Relaxed structures from a DFT study of these cases:
- Ru (P63/mmc)
- pseudomorphic Ru on bare TaC(100)

They can include metastable forms and reference structures, such as a clean host or a free molecule. Learned potentials proposed many of the starting structures, and made any amorphous part.

Whole layers (C8RuTa8, net moment 0.9 μB), relaxed in r2SCAN+rVV10 with the first 4 atoms held:
17
Lattice="2.6203 -1.7468 0 1.7468 2.6203 0 0 0 37.6" pbc="T T F"
Ta 0 0 2
C 2.184 0.437 2
C 0 0 4.227
Ta 2.184 0.437 4.227
Ta 0 0 6.424
C 2.184 0.437 6.457
C 0 0 8.646
Ta 2.184 0.437 8.699
Ta 0 0 10.9
C 2.184 0.437 10.881
C 0 0 13.145
Ta 2.184 0.437 13.07
Ta 0 0 15.402
C 2.184 0.437 15.355
C 0 0 17.545
Ta 2.184 0.437 17.885
Ru 2.184 0.437 20.16

Whole layers (C8RuTa8), relaxed in r2SCAN+rVV10 with the first 4 atoms held:
17
Lattice="2.6203 -1.7468 0 1.7468 2.6203 0 0 0 37.6" pbc="T T F"
Ta 0 0 2
C 2.184 0.437 2
C 0 0 4.227
Ta 2.184 0.437 4.227
Ta 0.001 0 6.428
C 2.184 0.436 6.457
C 0.001 -0.001 8.645
Ta 2.185 0.436 8.702
Ta 0.002 -0.001 10.89
C 2.186 0.435 10.889
C 0.003 -0.002 13.129
Ta 2.186 0.435 13.067
Ta 0.003 -0.002 15.353
C 2.187 0.435 15.354
C 0.003 -0.002 17.453
Ta 2.187 0.434 17.603
Ru 0.004 -0.002 19.356

Whole layers (C8RuTa8), relaxed in PBEsol with the first 4 atoms held:
17
Lattice="2.6203 -1.7468 0 1.7468 2.6203 0 0 0 37.6" pbc="T T F"
Ta 0 0 2
C 2.184 0.437 2
C 0 0 4.227
Ta 2.184 0.437 4.227
Ta 0 0 6.42
C 2.184 0.437 6.443
C 0 0 8.627
Ta 2.184 0.437 8.674
Ta 0 0 10.858
C 2.184 0.437 10.86
Ta 2.184 0.437 13.038
C 0 0 13.086
Ta 0 0 15.292
C 2.184 0.437 15.303
C 0 0 17.405
Ta 2.184 0.437 17.519
Ru 0 0 19.29

Whole layers (C8RuTa8), relaxed in rev-vdW-DF2 with the first 4 atoms held:
17
Lattice="2.6203 -1.7468 0 1.7468 2.6203 0 0 0 37.6" pbc="T T F"
Ta 0 0 2
C 2.184 0.437 2
C 0 0 4.227
Ta 2.184 0.437 4.227
Ta 0 0 6.436
C 2.184 0.437 6.463
C 0 0 8.659
Ta 2.184 0.437 8.711
Ta 0 0 10.91
C 2.184 0.437 10.908
Ta 2.184 0.437 13.098
C 0 0 13.154
Ta 0 0 15.376
C 2.184 0.437 15.385
C 0 0 17.499
Ta 2.184 0.437 17.628
Ru 0 0 19.411

Whole layers (C8RuTa8), relaxed in RPBE with the first 4 atoms held:
17
Lattice="2.6203 -1.7468 0 1.7468 2.6203 0 0 0 37.6" pbc="T T F"
Ta 0 0 2
C 2.184 0.437 2
C 0 0 4.227
Ta 2.184 0.437 4.227
Ta 0 0 6.457
C 2.184 0.437 6.489
C 0 0 8.703
Ta 2.184 0.437 8.76
Ta 0 0 10.976
C 2.184 0.437 10.973
C 0 0 13.244
Ta 2.184 0.437 13.18
Ta 0 0 15.489
C 2.184 0.437 15.492
C 0 0 17.631
Ta 2.184 0.437 17.755
Ru 0 0 19.555

Whole layers (C8Ru2Ta8, net moment 1.9 μB), relaxed in r2SCAN+rVV10 with the first 4 atoms held:
18
Lattice="2.6203 -1.7468 0 1.7468 2.6203 0 0 0 37.6" pbc="T T F"
Ta 0 0 2
C 2.184 0.437 2
C 0 0 4.227
Ta 2.184 0.437 4.227
Ta 0 0 6.437
C 2.184 0.437 6.453
C 0 0 8.653
Ta 2.184 0.437 8.69
Ta 0 0 10.895
C 2.184 0.437 10.889
C 0 0 13.122
Ta 2.184 0.437 13.085
Ta 0 0 15.313
C 2.184 0.437 15.353
C 0 0 17.508
Ta 2.184 0.437 17.529
Ru 0 0 19.519
Ru 2.184 0.437 20.794

Whole layers (C8Ru2Ta8, net moment 2 μB), relaxed in r2SCAN+rVV10 with the first 4 atoms held:
18
Lattice="2.6203 -1.7468 0 1.7468 2.6203 0 0 0 37.6" pbc="T T F"
Ta 0 0 2
C 2.184 0.437 2
C 0 0 4.227
Ta 2.184 0.437 4.227
Ta 0.001 -0.001 6.462
C 2.185 0.436 6.452
C 0.002 -0.001 8.661
Ta 2.186 0.435 8.704
Ta 0.002 -0.002 10.877
C 2.186 0.435 10.924
C 0.003 -0.002 13.134
Ta 2.186 0.435 13.138
C 2.187 0.435 15.341
Ta 0.003 -0.002 15.356
Ta 2.186 0.435 17.471
C 0.003 -0.002 17.749
Ru 0.876 1.308 19.725
Ru 1.313 -0.875 20.973

Whole layers (C8Ru2Ta8, net moment 1 μB), relaxed in PBEsol with the first 4 atoms held:
18
Lattice="2.6203 -1.7468 0 1.7468 2.6203 0 0 0 37.6" pbc="T T F"
Ta 0 0 2
C 2.184 0.437 2
C 0 0 4.227
Ta 2.184 0.437 4.227
Ta 0 0 6.427
C 2.184 0.437 6.441
C 0 0 8.634
Ta 2.184 0.437 8.667
Ta 0 0 10.864
C 2.184 0.437 10.861
C 0 0 13.083
Ta 2.184 0.437 13.052
Ta 0 0 15.267
C 2.184 0.437 15.302
C 0 0 17.454
Ta 2.184 0.437 17.468
Ru 0 0 19.434
Ru 2.184 0.437 20.707

Whole layers (C8Ru2Ta8, net moment 1 μB), relaxed in rev-vdW-DF2 with the first 4 atoms held:
18
Lattice="2.6203 -1.7468 0 1.7468 2.6203 0 0 0 37.6" pbc="T T F"
Ta 0 0 2
C 2.184 0.437 2
C 0 0 4.227
Ta 2.184 0.437 4.227
Ta 0 0 6.446
C 2.184 0.437 6.461
C 0 0 8.669
Ta 2.184 0.437 8.704
Ta 0 0 10.916
C 2.184 0.437 10.913
Ta 2.184 0.437 13.12
C 0 0 13.15
Ta 0 0 15.35
C 2.184 0.437 15.388
C 0 0 17.555
Ta 2.184 0.437 17.568
Ru 0 0 19.557
Ru 2.184 0.437 20.873

Whole layers (C8Ru2Ta8, net moment 1.1 μB), relaxed in RPBE with the first 4 atoms held:
18
Lattice="2.6203 -1.7468 0 1.7468 2.6203 0 0 0 37.6" pbc="T T F"
Ta 0 0 2
C 2.184 0.437 2
C 0 0 4.227
Ta 2.184 0.437 4.227
Ta 0 0 6.476
C 2.184 0.437 6.486
C 0 0 8.719
Ta 2.184 0.437 8.754
Ta 0 0 10.985
C 2.184 0.437 10.989
C 0 0 13.242
Ta 2.184 0.437 13.219
Ta 0 0 15.466
C 2.184 0.437 15.508
C 0 0 17.706
Ta 2.184 0.437 17.701
Ru 0 0 19.731
Ru 2.184 0.437 21.098

Whole layers (C8Ru3Ta8, net moment 2.5 μB), relaxed in r2SCAN+rVV10 with the first 4 atoms held:
19
Lattice="2.6203 -1.7468 0 1.7468 2.6203 0 0 0 37.6" pbc="T T F"
Ta 0 0 2
C 2.184 0.437 2
C 0 0 4.227
Ta 2.184 0.437 4.227
Ta 0.001 0 6.429
C 2.184 0.436 6.456
C 0.001 -0.001 8.645
Ta 2.184 0.436 8.701
Ta 0.001 -0.001 10.892
C 2.185 0.436 10.887
C 0.002 -0.001 13.129
Ta 2.185 0.436 13.065
Ta 0.002 -0.001 15.342
C 2.186 0.435 15.357
C 0.003 -0.002 17.471
Ta 2.186 0.435 17.578
Ru 0.003 -0.002 19.46
Ru 2.187 0.435 21.004
Ru 0.003 -0.002 22.183

Whole layers (C8Ru3Ta8, net moment 1.6 μB), relaxed in r2SCAN+rVV10 with the first 4 atoms held:
19
Lattice="2.6203 -1.7468 0 1.7468 2.6203 0 0 0 37.6" pbc="T T F"
Ta 0 0 2
C 2.184 0.437 2
C 0 0 4.227
Ta 2.184 0.437 4.227
Ta 0 0 6.463
C 2.184 0.437 6.452
C 0 0 8.662
Ta 2.183 0.437 8.705
Ta 0 0 10.878
C 2.183 0.437 10.925
C 2.62 -1.747 13.141
Ta 2.183 0.437 13.145
C 2.183 0.437 15.33
Ta 4.366 0.874 15.362
Ta 2.183 0.437 17.47
C 4.366 0.874 17.828
Ru 3.493 -0.436 19.606
Ru 3.056 1.747 21.098
Ru 3.493 -0.436 22.224

Whole layers (C8Ru3Ta8), relaxed in PBEsol with the first 4 atoms held:
19
Lattice="2.6203 -1.7468 0 1.7468 2.6203 0 0 0 37.6" pbc="T T F"
Ta 0 0 2
C 2.184 0.437 2
C 0 0 4.227
Ta 2.184 0.437 4.227
Ta 0 0 6.421
C 2.184 0.437 6.442
C 0 0 8.628
Ta 2.184 0.437 8.672
Ta 0 0 10.862
C 2.184 0.437 10.857
Ta 2.184 0.437 13.036
C 0 0 13.083
Ta 0 0 15.285
C 2.184 0.437 15.308
C 0 0 17.416
Ta 2.184 0.437 17.505
Ru 0.001 0 19.391
Ru 2.184 0.437 20.986
Ru 0 0 22.049

Whole layers (C8Ru3Ta8), relaxed in rev-vdW-DF2 with the first 4 atoms held:
19
Lattice="2.6203 -1.7468 0 1.7468 2.6203 0 0 0 37.6" pbc="T T F"
Ta 0 0 2
C 2.184 0.437 2
C 0 0 4.227
Ta 2.184 0.437 4.227
Ta 0 0 6.437
C 2.184 0.437 6.463
C 0 0 8.661
Ta 2.184 0.437 8.708
Ta 0 0 10.914
C 2.184 0.437 10.906
Ta 2.184 0.437 13.098
C 0 0 13.151
Ta 0 0 15.366
C 2.184 0.437 15.391
C 0 0 17.51
Ta 2.184 0.437 17.61
Ru 0 0 19.503
Ru 2.184 0.437 21.128
Ru 0 0 22.221

Whole layers (C8Ru3Ta8, net moment 0.7 μB), relaxed in RPBE with the first 4 atoms held:
19
Lattice="2.6203 -1.7468 0 1.7468 2.6203 0 0 0 37.6" pbc="T T F"
Ta 0 0 2
C 2.184 0.437 2
C 0 0 4.227
Ta 2.184 0.437 4.227
Ta 0 0 6.461
C 2.184 0.437 6.488
C 0 0 8.707
Ta 2.184 0.437 8.757
Ta 0 0 10.981
C 2.184 0.437 10.974
C 0 0 13.241
Ta 2.184 0.437 13.184
Ta 0 0 15.479
C 2.184 0.437 15.502
C 0 0 17.647
Ta 2.184 0.437 17.74
Ru 0 0 19.653
Ru 2.184 0.437 21.318
Ru 0 0 22.455
